Relaxed surfaces of PrRu2B2 (Fddd)

Miller indices refer to the conventional cell with roughly a = 6.5 Å, b = 9.2 Å, c = 10.0 Å. A slab's termination, or an adsorbate's site, needn't be the most stable one. Unless it was free, the lattice is the bulk crystal's, which may come from another functional.

A (111) slab with H added as an adsorbate (16 B, 1 H, 8 Pr and 16 Ru atoms), relaxed in RPBE with the first 20 atoms held:
41
Lattice="3.7752 5.72 0 -7.5659 5.72 0 0 0 23.8354" pbc="T T F"
Pr -1.338 1.078 6.69
Pr -3.233 6.798 6.69
B -2.789 3.469 7.097
B -4.684 9.189 7.097
Ru -6.087 7.708 7.163
Ru -0.417 7.708 7.163
Ru -1.268 4.35 8.144
Ru -3.163 10.07 8.144
B -5.547 6.004 8.154
B 0.124 6.004 8.154
Ru -4.121 4.481 8.33
Ru 1.549 4.481 8.33
B 0.085 2.836 8.546
B -1.81 8.556 8.546
Ru 0.5 1.026 9.554
Ru -1.395 6.746 9.554
B -2.658 5.059 9.715
B 3.012 5.059 9.715
Pr -2.343 2.123 10.109
Pr -4.239 7.843 10.109
Pr -5.216 4.32 11.201
Pr 0.463 4.324 11.242
B 0.781 1.374 11.624
B -1.124 7.106 11.61
Ru -2.388 5.395 11.792
Ru 3.286 5.419 11.786
B -1.965 3.58 12.774
B -3.848 9.339 12.791
Ru -5.307 7.68 12.996
Ru 0.352 7.655 12.99
Ru -0.605 2.081 13.199
B 1.771 6.137 13.212
B -3.848 6.161 13.234
Ru -2.49 7.827 13.164
B 0.921 2.977 14.227
Ru -3.356 4.42 14.216
Ru 2.33 4.447 14.184
B -0.957 8.662 14.246
Pr -0.58 5.332 14.687
Pr -6.121 5.384 14.679
H -3.108 4.936 15.825

A (111) slab with H added as an adsorbate (16 B, 1 H, 8 Pr and 16 Ru atoms), relaxed in RPBE with the first 20 atoms held:
41
Lattice="3.7752 5.72 0 -7.5659 5.72 0 0 0 23.8354" pbc="T T F"
Pr -1.338 1.078 6.69
Pr -3.233 6.798 6.69
B -2.789 3.469 7.097
B -4.684 9.189 7.097
Ru -6.087 7.708 7.163
Ru -0.417 7.708 7.163
Ru -1.268 4.35 8.144
Ru -3.163 10.07 8.144
B -5.547 6.004 8.154
B 0.124 6.004 8.154
Ru -4.121 4.481 8.33
Ru 1.549 4.481 8.33
B 0.085 2.836 8.546
B -1.81 8.556 8.546
Ru 0.5 1.026 9.554
Ru -1.395 6.746 9.554
B -2.658 5.059 9.715
B 3.012 5.059 9.715
Pr -2.343 2.123 10.109
Pr -4.239 7.843 10.109
Pr -5.21 4.312 11.222
Pr 0.472 4.31 11.23
B 0.757 1.398 11.623
B -1.118 7.088 11.619
Ru -2.384 5.406 11.782
Ru 3.289 5.412 11.791
B -1.957 3.611 12.81
B -3.876 9.3 12.755
Ru -5.339 7.661 13.014
Ru 0.352 7.679 12.998
Ru -0.613 2.096 13.218
B -3.925 6.138 13.179
B 1.792 6.152 13.211
Ru -2.518 7.795 13.181
Ru -3.379 4.445 14.168
Ru 2.329 4.416 14.181
B -1.004 8.682 14.225
B 0.912 2.922 14.316
Pr -0.553 5.442 14.629
Pr -6.266 5.313 14.66
H 1.242 3.619 15.46

A (111) slab with N added as an adsorbate (16 B, 1 N, 8 Pr and 16 Ru atoms), relaxed in RPBE with the first 20 atoms held:
41
Lattice="3.7752 5.72 0 -7.5659 5.72 0 0 0 23.8354" pbc="T T F"
Pr -1.338 1.078 6.69
Pr -3.233 6.798 6.69
B -2.789 3.469 7.097
B -4.684 9.189 7.097
Ru -6.087 7.708 7.163
Ru -0.417 7.708 7.163
Ru -1.268 4.35 8.144
Ru -3.163 10.07 8.144
B -5.547 6.004 8.154
B 0.124 6.004 8.154
Ru -4.121 4.481 8.33
Ru 1.549 4.481 8.33
B 0.085 2.836 8.546
B -1.81 8.556 8.546
Ru 0.5 1.026 9.554
Ru -1.395 6.746 9.554
B -2.658 5.059 9.715
B 3.012 5.059 9.715
Pr -2.343 2.123 10.109
Pr -4.239 7.843 10.109
Pr -5.214 4.317 11.228
Pr 0.454 4.31 11.25
B 0.772 1.392 11.639
B -1.121 7.085 11.619
Ru -2.39 5.405 11.772
Ru 3.298 5.399 11.766
B -1.985 3.588 12.798
B -3.863 9.333 12.822
Ru 0.336 7.64 13.005
B -3.934 6.168 13.138
Ru -5.358 7.716 13.052
Ru -0.644 2.054 13.18
B 1.777 6.13 13.195
Ru -2.515 7.794 13.167
Ru -3.408 4.444 14.135
Ru 2.356 4.486 14.208
B -1.011 8.671 14.223
B 0.76 2.822 14.519
Pr -0.637 5.348 14.748
Pr -6.237 5.358 14.668
N 1.026 3.747 15.527

A (111) slab (12 B, 6 Pr and 12 Ru atoms), relaxed in r2SCAN:
30
Lattice="5.618 0 0 -1.8791 5.673 0 0 0 28.4493" pbc="T T F"
Pr 4.28 1.1 7.893
B 2.841 3.483 8.327
Ru 1.446 2.006 8.42
B 1.987 0.311 9.38
Ru -1.256 4.342 9.373
Ru 1.535 4.481 9.563
B 0.084 2.842 9.79
Ru 0.483 1.02 10.793
B 2.978 5.018 10.955
Pr 3.296 2.12 11.299
Pr 0.482 4.319 12.454
B 0.913 1.284 12.806
Ru 3.287 5.303 13.01
B 3.708 3.51 13.964
Ru 2.35 1.858 14.185
Ru -0.452 2.058 14.264
B 3.808 0.405 14.486
Ru 2.351 4.285 15.439
B 0.986 2.631 15.644
Pr -0.463 5.27 15.996
Pr 4.22 1.795 17.15
B 2.659 4.57 17.494
Ru 1.416 2.895 17.656
B 1.814 1.073 18.659
Ru -1.516 5.108 18.886
B -0.089 3.605 19.069
Ru 1.276 5.246 19.077
Ru 0.453 1.909 20.03
B 4.675 0.433 20.122
Pr 3.237 2.815 20.556

A (110) slab (16 B, 8 Pr and 16 Ru atoms), relaxed in r2SCAN:
40
Lattice="5.618 0 0 0 10.0313 0 0 0 25.4261" pbc="T T F"
B 1.821 1.344 8.149
B 4.63 8.687 8.149
Ru 3.33 0.116 8.749
Pr 3.337 3.643 8.674
Pr 0.528 6.388 8.674
Ru 0.521 9.915 8.749
Ru 0.454 2.664 8.845
Ru 3.263 7.367 8.845
B 4.767 1.219 9.747
B 1.958 8.813 9.747
B 1.026 3.718 10.469
B 3.835 6.313 10.469
Ru 2.505 4.903 11.295
Ru 5.314 5.128 11.295
Pr 2.333 1.224 11.395
Ru 5.151 2.405 11.426
Ru 2.342 7.626 11.426
Pr 5.142 8.807 11.395
B 3.882 3.805 12.348
B 1.073 6.226 12.348
B 5.514 1.211 13.078
B 2.705 8.821 13.078
Ru 4.244 2.611 14
Pr 1.444 3.792 14.031
Pr 4.253 6.24 14.031
Ru 1.435 7.421 14
Ru 1.273 0.113 14.132
Ru 4.082 9.919 14.132
B 2.751 1.298 14.957
B 5.56 8.734 14.957
B 4.629 3.797 15.679
B 1.82 6.234 15.679
Ru 3.323 2.351 16.582
Ru 0.514 7.68 16.582
Ru 0.447 4.9 16.677
Ru 3.256 5.132 16.677
Pr 0.441 1.372 16.752
Pr 3.25 8.659 16.752
B 1.956 3.671 17.277
B 4.765 6.36 17.277

A (101) slab (16 B, 8 Pr and 16 Ru atoms), relaxed in r2SCAN:
40
Lattice="5.9761 0 0 0 9.1663 0 0 0 25.2285" pbc="T T F"
Ru 4.472 0.981 7.803
Ru 1.484 8.185 7.803
B 2.662 0.538 8.589
B 5.65 8.629 8.589
B 5.321 2.579 8.689
Pr 2.651 3.35 8.653
Pr 5.639 5.817 8.653
B 2.332 6.587 8.689
Ru 0.787 1.206 9.28
Ru 3.775 7.96 9.28
Ru 5.726 3.503 10.48
Ru 2.738 5.664 10.48
Pr 3.971 1.13 11.213
B 0.958 1.835 11.244
B 3.946 7.331 11.244
Pr 0.983 8.036 11.213
B 3.907 4.027 11.289
B 0.918 5.14 11.289
Ru 2.054 3.45 12.012
Ru 5.042 5.717 12.012
Ru 1.066 1.134 13.217
Ru 4.054 8.033 13.217
B 5.189 0.557 13.939
B 2.201 8.61 13.939
B 2.161 2.748 13.984
Pr 5.124 3.453 14.016
Pr 2.136 5.713 14.016
B 5.149 6.418 13.984
Ru 3.37 1.081 14.749
Ru 0.382 8.086 14.749
Ru 2.333 3.377 15.948
Ru 5.321 5.789 15.948
B 3.775 2.004 16.54
B 0.787 7.162 16.54
Pr 0.468 1.233 16.576
B 0.458 4.046 16.639
B 3.446 5.121 16.639
Pr 3.456 7.933 16.576
Ru 4.624 3.602 17.426
Ru 1.636 5.564 17.426

A (010) slab (12 B, 6 Pr and 12 Ru atoms), relaxed in r2SCAN:
30
Lattice="5.9761 0 0 -2.4431 5.4539 0 0 0 28.2912" pbc="T T F"
B 1.494 0 8.089
Pr 4.482 0 8.408
Ru 1.41 1.968 8.454
Ru -0.865 3.486 8.454
B 3.261 2.727 9.006
B 0.272 2.727 10.077
Ru 4.393 1.972 10.669
Ru 2.128 3.482 10.669
Pr 1.494 0 10.774
B 4.482 0 11.323
B 3.261 2.727 12.347
Ru 3.342 0.744 12.995
Pr 0.272 2.727 13.027
Ru 3.179 4.71 12.995
B 1.494 0 13.643
B 4.482 0 14.648
Ru 0.354 0.744 15.296
Pr 3.261 2.727 15.264
Ru 0.191 4.71 15.296
B 0.272 2.727 15.945
B 1.494 0 16.969
Pr 4.482 0 17.517
Ru 1.405 1.972 17.622
Ru -0.86 3.482 17.622
B 3.261 2.727 18.214
B 0.272 2.727 19.285
Ru 4.398 1.968 19.837
Ru 2.123 3.486 19.837
Pr 1.494 0 19.883
B 4.482 0 20.202
